Relaxed point defects in Hf12TiN7 (R-3)

Each is one defect in a periodic cell, named by the atoms that it adds and removes. Nearby atoms may have rearranged, and its site needn't be the most stable one. Unless it was free, the lattice is the bulk crystal's, which may come from another functional.

One interstitial O atom (Hf48N28OTi4), relaxed in r2SCAN with the lattice free:
81
Lattice="5.7436 9.8957 0.0225 5.7281 -9.8868 -0.0002 0.0005 26.3646 -10.4095" pbc="T T T"
Hf 5.319 27.869 -10.395
Hf 2.186 28.587 -10.392
Hf 7.416 30.115 -10.382
Hf 4.412 30.829 -10.378
Hf 6.592 33.176 -10.363
Hf 8.38 27.064 -10.33
N 4.413 17.649 -9.15
N 5.279 14.688 -9.146
N 7.426 16.941 -9.146
N 5.685 23.028 -9.115
N 7.009 28.379 -9.07
N 4.009 29.107 -9.083
N 6.151 31.346 -9.077
Hf 4.837 12.857 -7.855
Hf 7.009 15.227 -7.847
Hf 4.008 15.899 -7.838
Hf 9.224 17.48 -7.825
Hf 6.102 18.17 -7.843
Hf 3.042 18.948 -7.843
Hf 8.383 20.516 -7.814
Hf 5.316 21.297 -7.779
Hf 2.18 21.982 -7.776
Hf 7.407 23.554 -7.792
Hf 4.401 24.24 -7.771
Hf 6.566 26.591 -7.756
Ti 5.724 29.608 -7.803
N 5.27 8.099 -6.539
N 7.421 10.339 -6.544
N 4.398 11.074 -6.529
N 5.698 16.421 -6.515
N 7.01 21.798 -6.454
N 3.987 22.52 -6.473
N 6.132 24.766 -6.464
Hf 6.112 11.572 -5.251
Hf 4.817 6.288 -5.243
Hf 7.005 8.635 -5.237
Hf 3.974 9.339 -5.222
Hf 9.233 10.862 -5.227
Hf 3.013 12.341 -5.232
Ti 11.411 13.169 -5.194
Hf 8.364 13.901 -5.155
Hf 5.308 14.711 -5.162
Hf 2.17 15.416 -5.17
Hf 7.425 16.921 -5.21
Hf 4.387 17.659 -5.207
Hf 6.613 20.021 -5.175
N 5.3 1.496 -3.962
N 7.421 3.733 -3.942
N 4.396 4.471 -3.941
N 5.689 9.84 -3.905
N 2.611 10.602 -3.913
N 6.992 15.212 -3.854
N 3.997 15.945 -3.868
O 6.132 18.154 -3.841
Hf 7.002 2.004 -2.662
Hf 4.778 -0.297 -2.618
Hf 3.996 2.711 -2.636
Hf 9.209 4.317 -2.624
Hf 6.093 4.987 -2.641
Hf 3.026 5.766 -2.647
Hf 8.374 7.32 -2.564
Hf 5.328 8.093 -2.552
Hf 2.202 8.826 -2.578
Hf 7.414 10.365 -2.576
Hf 4.389 11.04 -2.595
Hf 6.554 13.392 -2.569
Ti 11.414 6.444 -2.519
N 7.412 -2.834 -1.362
N 5.268 -5.094 -1.329
N 4.416 -2.114 -1.35
N 5.714 3.254 -1.302
N 7.006 8.622 -1.263
N 3.99 9.339 -1.282
N 6.131 11.581 -1.266
Hf 4.829 -6.904 -0.059
Hf 3.033 -0.812 -0.053
Hf 7.018 -4.559 -0.024
Hf 3.988 -3.86 -0.034
Hf 9.23 -2.342 -0.026
Hf 6.104 -1.616 -0.049
Ti 5.723 9.846 0.009
